Relaxed surfaces of ScZrRhRuTe2 (R3m)

Miller indices refer to the conventional cell with roughly a = 4.4 Å, c = 43.6 Å. A slab's termination, or an adsorbate's site, needn't be the most stable one. Unless it was free, the lattice is the bulk crystal's, which may come from another functional.

A (11-20) slab (8 Rh, 8 Ru, 8 Sc, 16 Te and 8 Zr atoms), relaxed in RPBE:
48
Lattice="7.7816 0 0 2.5939 14.705 0 0 0 21.739" pbc="T T F"
Te 5.126 1.853 7.325
Te 7.714 5.562 7.339
Te 2.499 9.275 7.316
Te 5.103 12.919 7.299
Sc 7.721 0.056 7.65
Rh 7.807 2.721 7.713
Sc 2.561 3.747 7.655
Ru 2.67 6.454 7.719
Zr 5.16 7.356 7.65
Ru 5.239 10.091 7.709
Zr 7.725 11.02 7.656
Rh 7.785 13.72 7.709
Sc 6.507 3.647 9.683
Ru 6.455 6.473 9.74
Zr 1.347 7.319 9.682
Ru 9.053 10.145 9.741
Zr 3.95 11 9.683
Sc 6.518 14.689 9.685
Te 1.355 1.797 9.777
Rh 3.888 2.744 9.76
Te 3.94 5.464 9.808
Te 6.532 9.148 9.809
Te 9.138 12.84 9.783
Rh 3.896 13.77 9.751
Te 7.831 5.464 11.931
Te 2.641 9.148 11.93
Te 5.246 1.797 11.962
Rh 7.779 2.744 11.979
Ru 2.564 6.473 11.999
Ru 5.163 10.145 11.998
Te 5.247 12.84 11.956
Rh 7.787 13.77 11.988
Sc 2.616 3.647 12.056
Zr 5.238 7.319 12.057
Zr 7.84 11 12.056
Sc 2.627 14.689 12.054
Rh 3.917 2.721 14.026
Ru 6.561 6.454 14.02
Ru 9.13 10.091 14.03
Rh 3.894 13.72 14.03
Sc 3.831 0.056 14.089
Sc 6.452 3.747 14.084
Zr 9.051 7.356 14.089
Zr 3.834 11.02 14.083
Te 1.236 1.853 14.414
Te 3.824 5.562 14.4
Te 6.39 9.275 14.423
Te 8.994 12.919 14.44

A (11-20) slab with C added as an adsorbate (1 C, 8 Rh, 8 Ru, 8 Sc, 16 Te and 8 Zr atoms), relaxed in RPBE with the first 24 atoms held:
49
Lattice="7.7816 0 0 2.5939 14.705 0 0 0 21.739" pbc="T T F"
Te 5.103 12.919 6.049
Te 5.126 1.853 6.075
Te 7.714 5.562 6.089
Te 2.499 9.275 6.066
Sc 7.721 0.056 6.4
Sc 2.561 3.747 6.405
Zr 5.16 7.356 6.4
Zr 7.725 11.02 6.406
Rh 7.807 2.721 6.463
Ru 2.67 6.454 6.469
Ru 5.239 10.091 6.459
Rh 7.785 13.72 6.459
Sc 6.507 3.647 8.433
Zr 1.347 7.319 8.432
Zr 3.95 11 8.433
Sc 6.518 14.689 8.435
Te 1.355 1.797 8.527
Rh 3.888 2.744 8.51
Ru 6.455 6.473 8.49
Ru 9.053 10.145 8.491
Te 9.138 12.84 8.533
Rh 3.896 13.77 8.501
Te 3.94 5.464 8.558
Te 6.532 9.148 8.559
Te 5.256 1.781 10.695
Rh 7.787 2.742 10.72
Te 7.848 5.472 10.692
Te 2.613 9.175 10.718
Te 5.243 12.838 10.69
Rh 7.784 13.75 10.723
Sc 2.629 3.645 10.799
Ru 2.614 6.48 10.753
Zr 5.246 7.306 10.814
Ru 5.176 10.148 10.765
Zr 7.799 11.014 10.752
Sc 2.633 14.689 10.796
Sc 3.845 0.028 12.84
Rh 3.927 2.678 12.761
Sc 6.469 3.724 12.834
Ru 6.561 6.42 12.793
Rh 3.93 13.693 12.786
Zr 3.993 11.023 12.917
Zr 1.36 7.194 12.99
Ru 9.283 10.037 13.048
Te 3.885 5.487 13.132
Te 6.502 9.266 13.092
Te 9.021 12.857 13.111
Te 1.248 1.831 13.153
C 2.029 8.838 14.256

A (11-20) slab with C added as an adsorbate (1 C, 8 Rh, 8 Ru, 8 Sc, 16 Te and 8 Zr atoms), relaxed in RPBE with the first 24 atoms held:
49
Lattice="7.7816 0 0 2.5939 14.705 0 0 0 21.739" pbc="T T F"
Te 5.103 12.919 6.049
Te 5.126 1.853 6.075
Te 7.714 5.562 6.089
Te 2.499 9.275 6.066
Sc 7.721 0.056 6.4
Sc 2.561 3.747 6.405
Zr 5.16 7.356 6.4
Zr 7.725 11.02 6.406
Rh 7.807 2.721 6.463
Ru 2.67 6.454 6.469
Ru 5.239 10.091 6.459
Rh 7.785 13.72 6.459
Sc 6.507 3.647 8.433
Zr 1.347 7.319 8.432
Zr 3.95 11 8.433
Sc 6.518 14.689 8.435
Te 1.355 1.797 8.527
Rh 3.888 2.744 8.51
Ru 6.455 6.473 8.49
Ru 9.053 10.145 8.491
Te 9.138 12.84 8.533
Rh 3.896 13.77 8.501
Te 3.94 5.464 8.558
Te 6.532 9.148 8.559
Te 5.274 1.797 10.718
Rh 7.821 2.745 10.74
Te 7.809 5.496 10.727
Te 2.632 9.146 10.662
Ru 5.158 10.118 10.724
Te 5.256 12.818 10.696
Rh 7.796 13.76 10.734
Sc 2.633 3.638 10.812
Ru 2.587 6.475 10.759
Zr 5.199 7.345 10.75
Zr 7.841 10.993 10.8
Sc 2.645 14.679 10.806
Sc 3.859 0.02 12.836
Rh 3.942 2.685 12.788
Ru 9.171 10.048 12.783
Zr 3.855 10.968 12.849
Rh 3.914 13.668 12.775
Zr 1.46 7.363 12.936
Sc 6.58 3.538 13.027
Te 3.952 5.568 13.066
Ru 6.727 6.365 13.067
Te 6.426 9.183 13.093
Te 1.304 1.782 13.15
Te 9.011 12.885 13.179
C 7.273 5.206 14.27

A (11-20) slab with C added as an adsorbate (1 C, 8 Rh, 8 Ru, 8 Sc, 16 Te and 8 Zr atoms), relaxed in RPBE with the first 24 atoms held:
49
Lattice="7.7816 0 0 2.5939 14.705 0 0 0 21.739" pbc="T T F"
Te 5.103 12.919 6.049
Te 5.126 1.853 6.075
Te 7.714 5.562 6.089
Te 2.499 9.275 6.066
Sc 7.721 0.056 6.4
Sc 2.561 3.747 6.405
Zr 5.16 7.356 6.4
Zr 7.725 11.02 6.406
Rh 7.807 2.721 6.463
Ru 2.67 6.454 6.469
Ru 5.239 10.091 6.459
Rh 7.785 13.72 6.459
Sc 6.507 3.647 8.433
Zr 1.347 7.319 8.432
Zr 3.95 11 8.433
Sc 6.518 14.689 8.435
Te 1.355 1.797 8.527
Rh 3.888 2.744 8.51
Ru 6.455 6.473 8.49
Ru 9.053 10.145 8.491
Te 9.138 12.84 8.533
Rh 3.896 13.77 8.501
Te 3.94 5.464 8.558
Te 6.532 9.148 8.559
Te 5.269 1.792 10.705
Te 7.811 5.507 10.72
Ru 2.595 6.449 10.737
Zr 5.204 7.342 10.747
Te 2.625 9.138 10.681
Ru 5.155 10.121 10.732
Te 5.254 12.824 10.702
Rh 7.798 13.76 10.737
Rh 7.797 2.76 10.751
Sc 2.626 3.647 10.81
Zr 7.844 10.988 10.803
Sc 2.642 14.683 10.808
Sc 3.86 0.034 12.841
Rh 3.974 2.694 12.783
Ru 9.156 10.089 12.797
Zr 3.84 10.988 12.84
Rh 3.91 13.7 12.778
Sc 6.552 3.626 12.939
Zr 1.498 7.339 13
Te 3.969 5.538 13.056
Ru 6.684 6.317 13.059
Te 6.385 9.168 13.082
Te 1.294 1.823 13.155
Te 9.005 12.903 13.187
C 7.973 6.136 14.266

A (11-20) slab with C added as an adsorbate (1 C, 8 Rh, 8 Ru, 8 Sc, 16 Te and 8 Zr atoms, net moment 1.9 μB), relaxed in RPBE with the first 24 atoms held:
49
Lattice="7.7816 0 0 2.5939 14.705 0 0 0 21.739" pbc="T T F"
Te 5.103 12.919 6.049
Te 5.126 1.853 6.075
Te 7.714 5.562 6.089
Te 2.499 9.275 6.066
Sc 7.721 0.056 6.4
Sc 2.561 3.747 6.405
Zr 5.16 7.356 6.4
Zr 7.725 11.02 6.406
Rh 7.807 2.721 6.463
Ru 2.67 6.454 6.469
Ru 5.239 10.091 6.459
Rh 7.785 13.72 6.459
Sc 6.507 3.647 8.433
Zr 1.347 7.319 8.432
Zr 3.95 11 8.433
Sc 6.518 14.689 8.435
Te 1.355 1.797 8.527
Rh 3.888 2.744 8.51
Ru 6.455 6.473 8.49
Ru 9.053 10.145 8.491
Te 9.138 12.84 8.533
Rh 3.896 13.77 8.501
Te 3.94 5.464 8.558
Te 6.532 9.148 8.559
Te 2.62 9.175 10.647
Te 5.256 1.788 10.707
Rh 7.794 2.746 10.726
Te 7.87 5.483 10.709
Ru 5.158 10.126 10.749
Zr 7.771 11.027 10.735
Te 5.209 12.826 10.732
Rh 7.763 13.758 10.714
Sc 2.633 3.643 10.807
Ru 2.614 6.499 10.765
Zr 5.265 7.305 10.84
Sc 2.634 14.683 10.821
Sc 3.822 0.033 12.845
Rh 3.926 2.7 12.769
Sc 6.486 3.735 12.844
Ru 6.608 6.418 12.814
Rh 3.903 13.709 12.824
Ru 9.156 10.079 12.886
Zr 1.462 7.315 12.972
Zr 3.945 10.902 12.975
Te 3.914 5.51 13.136
Te 6.489 9.258 13.106
Te 8.975 12.877 13.116
Te 1.246 1.841 13.16
C 2.66 9.135 13.83

A (11-20) slab with C added as an adsorbate (1 C, 8 Rh, 8 Ru, 8 Sc, 16 Te and 8 Zr atoms, net moment 1.3 μB), relaxed in RPBE with the first 24 atoms held:
49
Lattice="7.7816 0 0 2.5939 14.705 0 0 0 21.739" pbc="T T F"
Te 5.103 12.919 6.049
Te 5.126 1.853 6.075
Te 7.714 5.562 6.089
Te 2.499 9.275 6.066
Sc 7.721 0.056 6.4
Sc 2.561 3.747 6.405
Zr 5.16 7.356 6.4
Zr 7.725 11.02 6.406
Rh 7.807 2.721 6.463
Ru 2.67 6.454 6.469
Ru 5.239 10.091 6.459
Rh 7.785 13.72 6.459
Sc 6.507 3.647 8.433
Zr 1.347 7.319 8.432
Zr 3.95 11 8.433
Sc 6.518 14.689 8.435
Te 1.355 1.797 8.527
Rh 3.888 2.744 8.51
Ru 6.455 6.473 8.49
Ru 9.053 10.145 8.491
Te 9.138 12.84 8.533
Rh 3.896 13.77 8.501
Te 3.94 5.464 8.558
Te 6.532 9.148 8.559
Te 5.287 1.788 10.708
Rh 7.821 2.786 10.749
Te 7.888 5.537 10.735
Ru 2.675 6.436 10.748
Te 2.557 9.13 10.692
Te 5.198 12.848 10.715
Rh 7.766 13.761 10.746
Sc 2.67 3.622 10.818
Zr 5.273 7.368 10.808
Ru 5.081 10.146 10.756
Zr 7.748 11.002 10.778
Sc 2.613 14.688 10.788
Rh 4.02 2.653 12.807
Ru 8.857 9.963 12.842
Zr 3.606 11.036 12.831
Rh 3.813 13.692 12.805
Sc 3.814 0.009 12.853
Sc 6.687 3.7 12.881
Ru 6.754 6.731 12.868
Te 4.291 5.406 13.123
Zr 1.932 7.087 13.055
Te 1.316 1.838 13.165
Te 6.065 9.444 13.195
Te 8.925 12.831 13.16
C 7.982 8.207 13.366
